Relaxed point defects in Cu3PSe3S (Pmn21)

Each is one defect in a periodic cell, named by the atoms that it adds and removes. Nearby atoms may have rearranged, and its site needn't be the most stable one. Unless it was free, the lattice is the bulk crystal's, which may come from another functional.

Cu in place of one Se atom (Cu25P8S8Se23, charge -1), relaxed in r2SCAN:
64
Lattice="7.5868 6.5912 -6.2539 7.5868 -6.5912 -6.2539 -7.5868 6.5912 -6.2539" pbc="T T T"
P 7.581 5.546 -15.725
Cu 3.789 5.641 -15.555
Se 5.776 4.433 -14.862
Se 9.388 4.434 -14.866
S 3.826 7.716 -14.663
Cu 1.929 11.215 -12.587
Cu 7.582 0.64 -12.481
P 3.843 1.33 -12.524
P 11.321 1.326 -12.524
Cu 5.806 4.447 -12.494
Cu 9.36 4.447 -12.499
P 3.785 7.688 -12.537
Cu 1.74 4.427 -12.391
Cu -0.002 7.624 -12.407
Se 5.856 2.139 -11.774
Se 9.312 2.139 -11.775
Se 2.01 8.841 -11.773
Se 3.776 -0.809 -11.693
Se 11.39 -0.814 -11.695
Se 3.792 5.565 -11.733
Se 1.56 2.115 -11.634
S 7.585 5.438 -11.536
S -0.003 5.552 -11.503
S -0.003 11.509 -11.517
Cu -0.007 1.081 -10.05
Cu 5.591 2.002 -9.408
Cu 9.579 2.001 -9.408
Cu -2.181 2.317 -9.391
Cu 2.17 2.317 -9.387
P 7.583 5.377 -9.436
P -0.003 5.511 -9.419
Cu -3.757 5.709 -9.351
Cu -1.992 8.744 -9.386
Cu 1.974 8.742 -9.383
P 7.583 -1.195 -9.334
Cu 3.791 -0.949 -9.301
Cu 3.751 5.71 -9.345
Se 9.452 4.35 -8.681
Se 5.716 4.35 -8.682
Se 7.584 0.911 -8.554
Se -0.008 7.579 -8.602
Se 5.741 -2.231 -8.534
Se 9.427 -2.23 -8.533
Se -1.815 4.464 -8.527
Se 1.81 4.464 -8.524
S 3.755 1.126 -8.412
S -3.768 7.763 -8.413
S 3.758 7.768 -8.414
Cu 7.586 -6.285 -6.273
P 3.794 1.099 -6.285
Cu 5.655 4.626 -6.336
Cu -1.895 4.642 -6.163
Cu 1.882 4.638 -6.161
Cu 5.839 -2.16 -6.138
Cu -0.004 1.055 -5.561
Se 3.786 -1.023 -5.485
Se 5.571 2.249 -5.522
Se -2.002 2.258 -5.497
Se 1.994 2.257 -5.496
Se 6.012 -4.475 -5.386
S -0.006 5.252 -5.185
Cu -1.978 2.078 -3.091
Cu 1.973 2.082 -3.09
Se -0.002 0.865 -2.321

Cu in place of one Se atom (Cu25P8S8Se23, charge -3), relaxed in r2SCAN:
64
Lattice="7.5868 6.5912 -6.2539 7.5868 -6.5912 -6.2539 -7.5868 6.5912 -6.2539" pbc="T T T"
P 7.585 5.533 -15.765
Cu 3.791 5.536 -15.539
Se 5.809 4.374 -14.889
Se 9.364 4.376 -14.89
S 3.843 7.621 -14.691
P 3.795 7.677 -12.582
Cu 1.944 11.236 -12.62
Cu 7.589 0.612 -12.505
P 3.845 1.375 -12.462
P 11.331 1.37 -12.465
Cu 5.827 4.448 -12.505
Cu 9.346 4.448 -12.506
Cu 1.714 4.468 -12.453
Cu 0.001 7.622 -12.455
Se 5.881 2.145 -11.761
Se 9.299 2.146 -11.761
Se 3.79 5.589 -11.767
Se 2.021 8.826 -11.805
Se 3.784 -0.787 -11.679
Se 11.39 -0.788 -11.677
Se 1.532 2.152 -11.629
S -0.003 11.489 -11.564
S 7.588 5.431 -11.507
S -0.002 5.574 -11.518
Cu -0.008 1.079 -10.058
P 7.587 -1.167 -9.386
Cu 5.532 2.079 -9.38
Cu 9.646 2.079 -9.381
Cu 2.258 2.347 -9.411
Cu -2.27 2.35 -9.419
P 7.587 5.093 -9.373
P 0.001 5.278 -9.397
Cu 3.795 6.063 -9.434
Cu -1.888 8.635 -9.423
Cu 1.889 8.637 -9.425
Cu 3.795 -1.051 -9.288
Se 5.376 4.411 -8.691
Se 9.801 4.411 -8.692
Se 5.778 -2.278 -8.597
Se 9.396 -2.28 -8.594
Se 7.589 0.979 -8.601
Se -2.15 4.539 -8.601
Se 2.153 4.538 -8.6
Se 0.002 7.423 -8.614
S 3.745 1.033 -8.439
S -3.766 7.997 -8.365
S 3.767 7.998 -8.367
Cu 5.636 4.636 -6.364
Cu 7.598 -6.285 -6.279
P 3.791 1.085 -6.329
Cu -1.907 4.672 -6.261
Cu 1.908 4.674 -6.26
Cu 5.87 -2.123 -6.2
Se 3.796 -1.001 -5.514
Se 5.566 2.231 -5.548
Se -1.999 2.258 -5.541
Se 2 2.259 -5.543
Se 6.039 -4.441 -5.384
Cu 0 1.049 -5.44
S 0 5.208 -5.255
Cu 3.794 -0.527 -3.181
Cu -1.881 1.931 -3.15
Cu 1.883 1.934 -3.151
Se 0.002 0.693 -2.338

Cu in place of one P atom (Cu25P7S8Se24, charge -4, atomic moments summing to 1.7 μB), loosely relaxed in r2SCAN:
64
Lattice="7.5868 6.5912 -6.2539 7.5868 -6.5912 -6.2539 -7.5868 6.5912 -6.2539" pbc="T T T"
P 7.585 5.247 -15.562
Se 5.422 4.472 -14.854
Se 9.752 4.474 -14.856
S 3.784 7.919 -14.64
P 3.779 1.132 -12.573
P 11.393 1.133 -12.572
Cu 1.86 4.473 -12.625
Cu 7.587 0.934 -12.501
Cu 5.673 4.535 -12.489
Cu 9.497 4.54 -12.493
Cu 0 7.428 -12.452
P 3.785 7.745 -12.524
Cu 1.798 11.064 -12.461
Cu 0.004 0.878 -12.442
Se 1.957 2.203 -11.76
S -0.002 5.308 -11.786
Se 5.602 2.2 -11.739
Se 9.572 2.203 -11.741
Se 1.943 8.777 -11.691
S 7.585 5.353 -11.558
Se 3.737 5.674 -11.648
S 0 12.002 -11.484
Cu 0.001 5.556 -9.595
P 7.585 -1.336 -9.414
Cu 3.796 -0.616 -9.409
Cu 11.38 -0.617 -9.407
Cu 5.676 2.029 -9.374
Cu 9.497 2.03 -9.375
P 7.586 5.445 -9.436
Cu -1.92 2.119 -9.345
Cu 1.918 2.122 -9.347
Cu -1.971 8.776 -9.275
Cu 1.969 8.778 -9.273
Cu -3.768 5.556 -9.223
Cu 3.767 5.558 -9.222
Se 5.465 -2.17 -8.716
Se 9.71 -2.171 -8.715
Se 7.586 0.84 -8.627
Se 0 0.873 -8.642
Se -1.84 4.366 -8.608
Se 1.84 4.367 -8.605
Se 5.771 4.372 -8.611
Se 9.402 4.371 -8.611
Se -0.001 7.683 -8.58
S 3.801 1.328 -8.386
S -3.778 7.683 -8.414
S 3.778 7.685 -8.413
Cu 5.724 -2.124 -6.369
Cu -0.001 0.826 -6.259
P 3.802 1.153 -6.27
Cu -1.788 4.453 -6.271
Cu 1.787 4.453 -6.267
Cu 5.787 4.474 -6.206
Se 5.633 -4.392 -5.506
Se -1.935 2.158 -5.465
Se 1.936 2.156 -5.466
Se -3.783 5.651 -5.491
Se 3.782 5.652 -5.49
Se 3.847 -0.918 -5.394
Se 5.644 2.187 -5.438
S -0.002 5.442 -5.303
Cu -2.01 2.101 -3.075
Cu 2.012 2.102 -3.076
Se 0.002 0.978 -2.342

Cu in place of one P atom (Cu25P7S8Se24, charge -2, atomic moments summing to 1.7 μB), loosely relaxed in r2SCAN:
64
Lattice="7.5868 6.5912 -6.2539 7.5868 -6.5912 -6.2539 -7.5868 6.5912 -6.2539" pbc="T T T"
P 7.586 5.476 -15.656
Cu 3.819 5.709 -15.586
Se 9.424 4.43 -14.851
Se 5.75 4.431 -14.848
S 3.789 7.749 -14.644
Cu 1.825 4.476 -12.609
Cu 7.585 0.934 -12.492
P 3.784 1.155 -12.548
P 11.39 1.157 -12.549
Cu 5.739 4.504 -12.459
Cu 9.429 4.503 -12.462
Cu -0.001 7.43 -12.496
P 3.78 7.727 -12.537
Cu 1.822 11.084 -12.462
Cu 0 0.93 -12.403
S -0.003 5.342 -11.757
Se 1.967 2.227 -11.739
Se 5.614 2.2 -11.714
Se 9.56 2.201 -11.716
Se 3.759 5.643 -11.707
Se 1.936 8.777 -11.723
S 7.586 5.393 -11.508
S 0 12.022 -11.512
Cu 0.001 5.454 -9.57
P 7.588 -1.16 -9.495
P 7.585 5.426 -9.4
Cu 3.768 -0.88 -9.334
Cu 5.606 2.095 -9.334
Cu 9.571 2.098 -9.335
Cu -2.006 2.162 -9.324
Cu 2.004 2.159 -9.322
Cu -3.787 5.667 -9.28
Cu 3.786 5.667 -9.281
Cu -1.917 8.714 -9.31
Cu 1.916 8.713 -9.308
Se 5.727 -2.221 -8.727
Se 9.448 -2.224 -8.726
Se 7.589 0.927 -8.655
Se -0.001 0.993 -8.628
Se -1.913 4.397 -8.599
Se 1.914 4.395 -8.597
Se 5.74 4.393 -8.602
Se 9.432 4.394 -8.602
Se -0.001 7.584 -8.562
S 3.799 1.159 -8.39
S -3.774 7.775 -8.404
S 3.776 7.775 -8.406
Cu 5.753 -2.108 -6.356
P 3.803 1.136 -6.283
Cu -1.829 4.481 -6.273
Cu 1.833 4.478 -6.27
Cu -0.002 0.861 -6.233
Cu 5.764 4.493 -6.207
Se 5.622 -4.363 -5.488
Se 3.822 -0.947 -5.452
Se -1.948 2.173 -5.495
Se 1.947 2.171 -5.494
Se 5.651 2.183 -5.47
Se -3.788 5.66 -5.464
Se 3.79 5.662 -5.462
S 0.002 5.43 -5.348
Cu -1.977 2.036 -3.122
Cu 1.981 2.033 -3.121
Se 0.001 0.924 -2.311

Cu in place of one P atom (Cu25P7S8Se24, charge -3, atomic moments summing to 0.9 μB), relaxed in r2SCAN:
64
Lattice="7.5868 6.5912 -6.2539 7.5868 -6.5912 -6.2539 -7.5868 6.5912 -6.2539" pbc="T T T"
P 7.586 5.441 -15.64
Cu 3.798 5.754 -15.628
Se 5.685 4.467 -14.839
Se 9.49 4.466 -14.834
S 3.763 7.761 -14.639
P 3.774 1.146 -12.555
P 11.398 1.148 -12.557
Cu 1.822 4.471 -12.609
Cu 7.588 0.938 -12.519
Cu 5.716 4.51 -12.458
Cu 9.458 4.517 -12.453
Cu -0.001 7.44 -12.454
P 3.782 7.737 -12.535
Cu 1.805 11.065 -12.46
Cu 0.003 0.932 -12.414
Se 1.956 2.228 -11.737
Se 5.609 2.191 -11.721
Se 9.564 2.194 -11.723
S 0 5.35 -11.749
Se 3.739 5.655 -11.689
Se 1.936 8.775 -11.709
S 7.585 5.374 -11.516
S -0.002 12.024 -11.511
P 7.587 -1.168 -9.506
Cu 0.002 5.519 -9.548
Cu 3.786 -0.84 -9.374
P 7.586 5.416 -9.405
Cu -2.009 2.133 -9.32
Cu 2.009 2.13 -9.321
Cu 5.621 2.1 -9.341
Cu 9.55 2.101 -9.343
Cu -3.728 5.624 -9.255
Cu 3.726 5.622 -9.253
Cu -1.937 8.772 -9.297
Cu 1.936 8.775 -9.296
Se 5.713 -2.206 -8.727
Se 9.463 -2.208 -8.726
Se -0.001 0.97 -8.655
Se 7.586 0.919 -8.64
Se -1.85 4.359 -8.61
Se 1.851 4.353 -8.607
Se 5.727 4.406 -8.602
Se 9.448 4.406 -8.602
Se -0.001 7.659 -8.592
S 3.823 1.167 -8.385
S -3.768 7.744 -8.401
S 3.768 7.742 -8.402
Cu 5.767 -2.126 -6.356
Cu -0.001 0.832 -6.259
P 3.804 1.145 -6.282
Cu -1.796 4.45 -6.285
Cu 1.796 4.452 -6.282
Cu 5.776 4.478 -6.206
Se 5.63 -4.365 -5.483
Se -1.935 2.152 -5.477
Se 1.936 2.151 -5.478
Se 5.647 2.186 -5.456
Se -3.775 5.646 -5.49
Se 3.773 5.65 -5.49
Se 3.851 -0.937 -5.436
S -0.001 5.441 -5.358
Cu -1.985 2.056 -3.099
Cu 1.987 2.054 -3.103
Se 0.001 0.918 -2.319

Cu in place of one P atom (Cu25P7S8Se24, charge -5, atomic moments summing to 0.8 μB), loosely relaxed in r2SCAN:
64
Lattice="7.5868 6.5912 -6.2539 7.5868 -6.5912 -6.2539 -7.5868 6.5912 -6.2539" pbc="T T T"
P 7.587 5.183 -15.552
Se 5.375 4.477 -14.862
Se 9.802 4.481 -14.863
S 3.79 7.964 -14.626
P 3.776 1.122 -12.579
P 11.395 1.122 -12.579
Cu 1.842 4.502 -12.646
Cu 7.586 0.931 -12.511
Cu 5.666 4.538 -12.502
Cu 9.504 4.541 -12.504
Cu 0.003 7.412 -12.474
P 3.78 7.728 -12.52
Cu 1.8 11.066 -12.456
Cu 0 0.914 -12.419
Se 1.964 2.223 -11.76
S -0.001 5.318 -11.758
Se 5.6 2.19 -11.744
Se 9.574 2.191 -11.745
Se 1.939 8.771 -11.702
S 7.585 5.333 -11.588
Se 3.728 5.65 -11.636
S 0.001 12.013 -11.481
Cu -0.001 5.587 -9.538
P 7.586 -1.352 -9.409
Cu 3.792 -0.551 -9.412
Cu 11.387 -0.555 -9.412
Cu 5.673 2.022 -9.378
Cu 9.497 2.024 -9.378
P 7.586 5.447 -9.445
Cu -1.889 2.098 -9.35
Cu 1.885 2.1 -9.349
Cu -1.994 8.776 -9.304
Cu 1.993 8.781 -9.305
Cu -3.754 5.528 -9.212
Cu 3.754 5.53 -9.209
Se 5.436 -2.149 -8.729
Se 9.739 -2.15 -8.727
Se -0.001 0.817 -8.644
Se 7.585 0.837 -8.642
Se -1.817 4.34 -8.598
Se 1.815 4.343 -8.596
Se 5.777 4.37 -8.609
Se 9.396 4.371 -8.609
Se 0.001 7.756 -8.592
S 3.794 1.377 -8.372
S -3.778 7.669 -8.418
S 3.776 7.671 -8.418
Cu 5.746 -2.092 -6.395
Cu -0.001 0.82 -6.257
P 3.807 1.136 -6.266
Cu -1.785 4.442 -6.263
Cu 1.784 4.443 -6.26
Cu 5.788 4.474 -6.202
Se 5.622 -4.367 -5.507
Se -1.94 2.142 -5.452
Se 1.942 2.14 -5.453
Se -3.779 5.648 -5.488
Se 3.78 5.647 -5.488
Se 3.858 -0.943 -5.383
Se 5.649 2.179 -5.446
S -0.001 5.436 -5.301
Cu -2.006 2.105 -3.063
Cu 2.007 2.107 -3.064
Se 0.001 1.002 -2.315

Cu in place of one P atom (Cu25P7S8Se24, charge -1, atomic moments summing to 0.8 μB), loosely relaxed in r2SCAN:
64
Lattice="7.5868 6.5912 -6.2539 7.5868 -6.5912 -6.2539 -7.5868 6.5912 -6.2539" pbc="T T T"
P 7.587 5.47 -15.662
Cu 3.813 5.706 -15.579
Se 5.748 4.432 -14.846
Se 9.429 4.437 -14.848
S 3.786 7.75 -14.651
Cu 1.828 4.484 -12.599
Cu 7.585 0.933 -12.503
P 3.788 1.158 -12.548
P 11.386 1.157 -12.548
Cu 5.734 4.503 -12.454
Cu 9.434 4.502 -12.456
Cu -0.002 7.44 -12.49
P 3.776 7.732 -12.538
Cu 1.829 11.092 -12.461
Cu -0.001 0.929 -12.405
S -0.005 5.36 -11.757
Se 1.966 2.223 -11.737
Se 5.622 2.195 -11.719
Se 9.552 2.194 -11.721
Se 3.755 5.645 -11.698
Se 1.929 8.781 -11.725
S 7.586 5.397 -11.522
S 0 12.02 -11.52
Cu 0 5.439 -9.577
P 7.587 -1.164 -9.494
P 7.586 5.443 -9.415
Cu 3.778 -0.88 -9.326
Cu 5.611 2.092 -9.334
Cu 9.566 2.094 -9.337
Cu -2.003 2.161 -9.31
Cu 1.999 2.164 -9.308
Cu -3.791 5.651 -9.271
Cu 3.791 5.652 -9.269
Cu -1.904 8.719 -9.313
Cu 1.904 8.722 -9.309
Se 5.731 -2.225 -8.728
Se 9.443 -2.225 -8.725
Se 7.589 0.922 -8.656
Se -0.001 0.988 -8.628
Se -1.893 4.39 -8.598
Se 1.891 4.396 -8.596
Se 5.745 4.389 -8.6
Se 9.428 4.389 -8.601
Se 0.001 7.568 -8.574
S 3.798 1.164 -8.397
S -3.754 7.77 -8.415
S 3.757 7.772 -8.416
Cu 5.751 -2.107 -6.35
P 3.81 1.141 -6.285
Cu -1.833 4.488 -6.275
Cu 1.834 4.487 -6.273
Cu -0.002 0.87 -6.232
Cu 5.758 4.5 -6.207
Se 5.62 -4.368 -5.485
Se -1.953 2.173 -5.493
Se 1.952 2.171 -5.494
Se 5.658 2.189 -5.471
Se -3.783 5.662 -5.461
Se 3.784 5.662 -5.461
Se 3.827 -0.947 -5.445
S 0.001 5.426 -5.352
Cu -1.989 2.026 -3.119
Cu 1.994 2.026 -3.12
Se 0.002 0.935 -2.312

P in place of one S atom (Cu24P9S7Se24, charge -1), relaxed in r2SCAN:
64
Lattice="7.5868 6.5912 -6.2539 7.5868 -6.5912 -6.2539 -7.5868 6.5912 -6.2539" pbc="T T T"
P 7.587 5.441 -15.686
Cu 3.82 5.718 -15.587
Se 5.753 4.383 -14.887
Se 9.422 4.382 -14.886
S 3.802 7.776 -14.655
P 3.794 1.147 -12.558
P 11.38 1.148 -12.558
P 3.802 7.752 -12.551
Cu 7.586 0.868 -12.462
Cu 1.848 4.527 -12.503
Cu 5.765 4.49 -12.506
Cu 9.407 4.491 -12.505
Cu 1.827 11.093 -12.488
Cu 0 0.922 -12.427
Cu -0.003 7.424 -12.443
Se 1.966 2.236 -11.773
Se 1.951 8.789 -11.757
Se 5.638 2.189 -11.745
Se 9.536 2.189 -11.748
Se 3.816 5.667 -11.729
P -0.003 5.35 -11.633
S 7.586 5.395 -11.53
S -0.001 12.015 -11.537
P 0.001 5.418 -9.548
P 7.587 -1.157 -9.422
Cu -1.98 2.129 -9.384
Cu 1.978 2.128 -9.384
Cu 5.612 2.085 -9.361
Cu 9.562 2.088 -9.363
P 7.586 5.422 -9.425
Cu -1.942 8.659 -9.373
Cu 1.943 8.659 -9.373
Cu 3.769 -0.873 -9.333
Cu -3.742 5.702 -9.326
Cu 3.743 5.702 -9.327
Se 5.725 -2.19 -8.639
Se 9.451 -2.191 -8.639
Se -0.002 0.943 -8.623
Se 7.588 0.933 -8.601
Se -1.824 4.396 -8.589
Se 1.826 4.395 -8.588
Se 5.727 4.399 -8.626
Se 9.446 4.399 -8.624
Se 0 7.494 -8.587
S 3.784 1.186 -8.401
S -3.786 7.776 -8.407
S 3.786 7.775 -8.406
P 3.784 1.162 -6.297
Cu 5.732 -2.062 -6.248
Cu -0.001 0.866 -6.229
Cu -1.818 4.492 -6.218
Cu 1.819 4.495 -6.218
Cu 5.76 4.5 -6.237
Se 5.622 -4.355 -5.518
Se 3.768 -0.922 -5.472
Se -1.934 2.189 -5.484
Se 1.934 2.189 -5.487
Se 5.635 2.198 -5.502
Se -3.789 5.654 -5.47
Se 3.792 5.655 -5.47
S 0 5.405 -5.265
Cu -1.961 2.086 -3.096
Cu 1.962 2.086 -3.098
Se 0.001 0.918 -2.33

P in place of one Se atom (Cu24P9S8Se23, charge -1), relaxed in r2SCAN:
64
Lattice="7.5868 6.5912 -6.2539 7.5868 -6.5912 -6.2539 -7.5868 6.5912 -6.2539" pbc="T T T"
P 7.577 5.43 -15.679
Cu 3.779 5.718 -15.596
Se 5.724 4.391 -14.874
Se 9.422 4.382 -14.879
S 3.793 7.78 -14.661
P 3.791 1.157 -12.564
P 11.383 1.151 -12.563
P 3.806 7.747 -12.558
Cu 7.581 0.867 -12.488
Cu 1.817 4.505 -12.506
Cu 5.744 4.501 -12.48
Cu 9.415 4.5 -12.492
Cu 1.827 11.091 -12.49
Cu 0.037 0.884 -12.45
Cu 0 7.448 -12.437
Se 1.955 8.785 -11.753
Se 1.97 2.213 -11.74
Se 5.64 2.187 -11.744
Se 9.535 2.191 -11.75
Se 3.782 5.671 -11.721
S 0.005 5.387 -11.518
S 7.585 5.41 -11.534
S -0.011 11.989 -11.533
P 7.577 -1.157 -9.452
Cu 9.542 2.089 -9.36
P 0.133 5.352 -9.381
P 7.577 5.424 -9.426
Cu -1.956 8.672 -9.368
Cu 1.969 8.663 -9.363
Cu 3.782 -0.88 -9.329
Cu -1.951 2.088 -9.346
Cu 5.605 2.101 -9.348
Cu 1.96 2.265 -9.331
Cu 3.584 5.644 -9.304
Cu -3.744 5.703 -9.339
Se 5.738 -2.191 -8.612
Se 9.42 -2.197 -8.633
Se 0.039 0.933 -8.625
Se 7.576 0.924 -8.59
Se -1.82 4.391 -8.64
P 1.842 4.383 -8.628
Se 5.71 4.423 -8.645
Se 9.439 4.402 -8.627
Se 0 7.497 -8.62
S 3.766 1.188 -8.411
S -3.79 7.771 -8.413
S 3.801 7.752 -8.407
Cu 1.795 4.516 -6.405
P 3.787 1.169 -6.311
Cu -1.822 4.498 -6.265
Cu 5.74 4.51 -6.253
Cu 5.762 -2.103 -6.212
Cu 0.034 0.886 -6.225
Se 5.648 -4.41 -5.488
Se 3.792 -0.92 -5.481
Se -1.932 2.194 -5.492
Se 1.964 2.222 -5.494
Se 5.639 2.2 -5.503
Se -3.788 5.661 -5.474
Se 3.766 5.659 -5.479
S 0.016 5.387 -5.306
Cu -1.965 2.096 -3.099
Cu 1.968 2.088 -3.114
Se 0.006 0.923 -2.342

P in place of one Cu atom (Cu23P9S8Se24, charge +2), loosely relaxed in r2SCAN:
64
Lattice="7.5868 6.5912 -6.2539 7.5868 -6.5912 -6.2539 -7.5868 6.5912 -6.2539" pbc="T T T"
P 7.641 5.42 -15.714
Se 9.483 4.439 -14.879
Se 5.787 4.474 -14.855
S 3.79 7.751 -14.67
P 3.862 1.121 -12.574
P 11.31 1.13 -12.567
P 3.814 7.75 -12.565
Cu 5.745 4.454 -12.462
Cu 9.376 4.536 -12.502
Cu 1.69 4.828 -12.534
Cu 0.082 7.506 -12.483
Cu 1.871 11.135 -12.491
Cu 7.602 0.855 -12.423
Se 1.529 2.461 -11.901
Se 9.487 2.217 -11.765
Se 3.778 5.651 -11.751
Se 1.989 8.815 -11.762
Se 5.633 2.175 -11.705
S 0.018 11.983 -11.554
S 7.555 5.424 -11.534
S -0.181 5.49 -11.528
P 1.9 2.18 -9.746
P -0.126 5.484 -9.464
P 7.605 -1.196 -9.432
Cu 11.374 -0.896 -9.379
Cu -2.019 2.133 -9.383
Cu 9.561 2.07 -9.384
P 7.582 5.409 -9.429
Cu 3.814 5.659 -9.352
Cu 2.02 8.732 -9.382
Cu 3.913 -0.841 -9.283
Cu 5.619 2.003 -9.322
Cu -3.881 5.692 -9.27
Cu -1.884 8.744 -9.289
Se 1.83 4.329 -8.668
Se 5.769 -2.246 -8.627
Se 9.451 -2.203 -8.613
Se 7.609 0.893 -8.615
Se -0.026 1.022 -8.611
Se -1.888 4.408 -8.594
Se 5.75 4.351 -8.628
Se 9.412 4.351 -8.613
Se 0.073 7.514 -8.552
S -3.691 7.748 -8.4
S 3.786 7.721 -8.426
S 3.873 1.145 -8.193
Cu 7.446 -5.767 -6.253
Cu 5.681 -2.151 -6.254
Cu 1.827 4.372 -6.255
Cu 5.751 4.511 -6.253
Cu 0.11 0.924 -6.197
P 3.925 1.097 -6.152
Cu -1.806 4.459 -6.222
Se 5.548 -4.429 -5.51
Se -1.92 2.173 -5.504
Se 3.752 5.623 -5.516
Se 3.774 -0.99 -5.384
Se 2.042 2.155 -5.405
Se 5.733 2.226 -5.413
Se -3.768 5.669 -5.429
S 0.012 5.375 -5.289
Cu -1.965 2.049 -3.122
Cu 2.031 2.046 -3.03
Se 0.01 0.909 -2.362
